Relaxed structures: Si0.09375Ge0.90625/Cd0.25Mg0.75S on GaAs(110)

Each layer is strained to the substrate's lattice, and an alloy is one quasirandom cell.

A superlattice of the two layers (Cd8Ge58Mg24S32Si6), relaxed in r2SCAN:
128
Lattice="7.9917 0 0 0 11.302 0 0 0 32.1656" pbc="T T T"
Ge 1.996 4.352 0.907
Ge 5.997 4.355 0.902
Ge 1.937 10.061 0.909
Ge 6.055 10.054 0.904
Ge 3.997 0.087 1.077
Si -0.001 0.164 1.081
Ge 0 5.75 1.082
Ge 3.997 5.746 1.102
Si 0 1.673 2.918
Ge 3.996 1.702 2.933
Ge 3.993 7.363 2.948
Ge 1.962 3.076 2.988
Ge 6.03 3.076 2.979
Ge 0.003 7.349 2.95
Ge 1.992 8.771 2.976
Ge 6 8.771 2.981
Ge 0.005 0.289 4.903
Ge 3.989 0.268 4.93
Ge 0.004 5.901 4.936
Ge 3.989 5.9 4.93
Ge 1.991 4.466 5.003
Ge 5.999 4.491 4.969
Ge 1.991 10.16 4.972
Ge 5.999 10.171 4.978
Ge 0.027 1.684 6.938
Ge 3.965 1.704 6.923
Ge 3.994 7.338 6.924
Ge 7.989 7.33 6.923
Si 1.992 3.086 6.967
Ge 5.996 3.083 6.961
Ge 1.987 8.752 6.965
Ge 6.001 8.753 6.967
Si 0.002 0.296 8.915
Ge 3.99 0.267 8.907
Ge 1.991 4.477 8.927
Ge 5.995 4.5 8.948
Ge 0.001 5.909 8.911
Ge 3.989 5.903 8.907
Ge 1.961 10.19 8.948
Ge 6.026 10.194 8.951
Si 7.991 1.657 10.843
Ge 3.993 1.676 10.898
Ge 1.964 3.054 10.933
Ge 6.024 3.054 10.928
Ge 0.001 7.324 10.906
Ge 3.987 7.34 10.88
Ge 1.988 8.749 10.931
Ge 5.996 8.75 10.944
Ge 0.002 0.3 12.818
Ge 3.986 0.3 12.909
Ge 1.993 4.49 12.94
Ge 5.994 4.532 12.898
Ge 0.008 5.929 12.907
Ge 3.983 5.924 12.864
Ge 1.995 10.184 12.922
Ge 5.988 10.194 12.943
Ge 0.035 1.654 14.845
Si 2.022 2.989 14.83
Ge 5.957 2.955 14.775
Ge 1.998 8.579 14.783
Ge 5.988 8.577 14.801
Ge 3.947 1.566 14.999
Ge 0 7.195 14.989
Ge 3.99 7.179 14.953
S 1.996 4.075 16.814
Cd 7.969 11.287 16.766
S 5.993 4.088 16.875
Mg 4.008 5.526 16.943
S 2.026 9.713 16.86
S 5.965 9.655 16.929
Mg 4.013 11.134 16.941
Mg 7.977 5.519 16.954
Cd 2.006 2.574 18.941
Cd 2 8.231 18.933
S 4.002 1.045 19.043
Cd 5.99 2.593 18.96
S 4.06 6.755 19.033
S 7.936 6.752 19.043
Mg 6.001 8.225 18.953
S 7.99 1.085 19.081
S 2.008 4.034 21.027
S 5.995 9.599 20.99
S 5.989 4.027 21.056
Mg 4.003 5.416 21.055
Mg 7.989 5.405 21.064
S 2.001 9.649 21.051
Mg 4.011 11.019 21.072
Mg 7.982 11.014 21.064
S 4.003 1.157 23.045
S 7.991 1.203 22.995
Mg 2.012 2.576 22.992
Mg 5.985 2.574 23.005
S 0.001 6.819 23.047
S 3.998 6.809 23.046
Mg 2.003 8.196 23
Mg 5.991 8.206 22.998
S 2.001 4.03 24.956
S 5.997 4.02 24.961
Mg 4.004 5.415 25.049
Mg 7.99 5.414 25.043
S 2.059 9.613 24.967
S 5.932 9.554 25.028
Mg 4.011 11.043 25.037
Cd 7.975 11.05 25.077
Cd 2.018 2.611 27.044
S 3.998 1.042 27.09
Cd 5.98 2.611 27.051
S 4.064 6.718 27.114
S 7.934 6.736 27.095
Cd 2.01 8.202 27.058
Mg 5.991 8.203 27.052
S 0.003 1.097 27.221
S 5.995 9.612 29.041
S 5.995 4.035 29.136
S 2.003 4.051 29.124
Mg 7.988 5.414 29.146
S 2.003 9.662 29.123
Mg 4.011 11.017 29.133
Mg 4.005 5.419 29.178
Mg 7.981 11 29.211
S 4 1.212 31.106
Mg 2.016 2.66 31.115
Mg 5.979 2.656 31.125
S -0.001 6.889 31.133
Mg 1.991 8.324 31.15
Mg 6.004 8.335 31.12
S 0 1.21 31.223
S 3.999 6.906 31.163
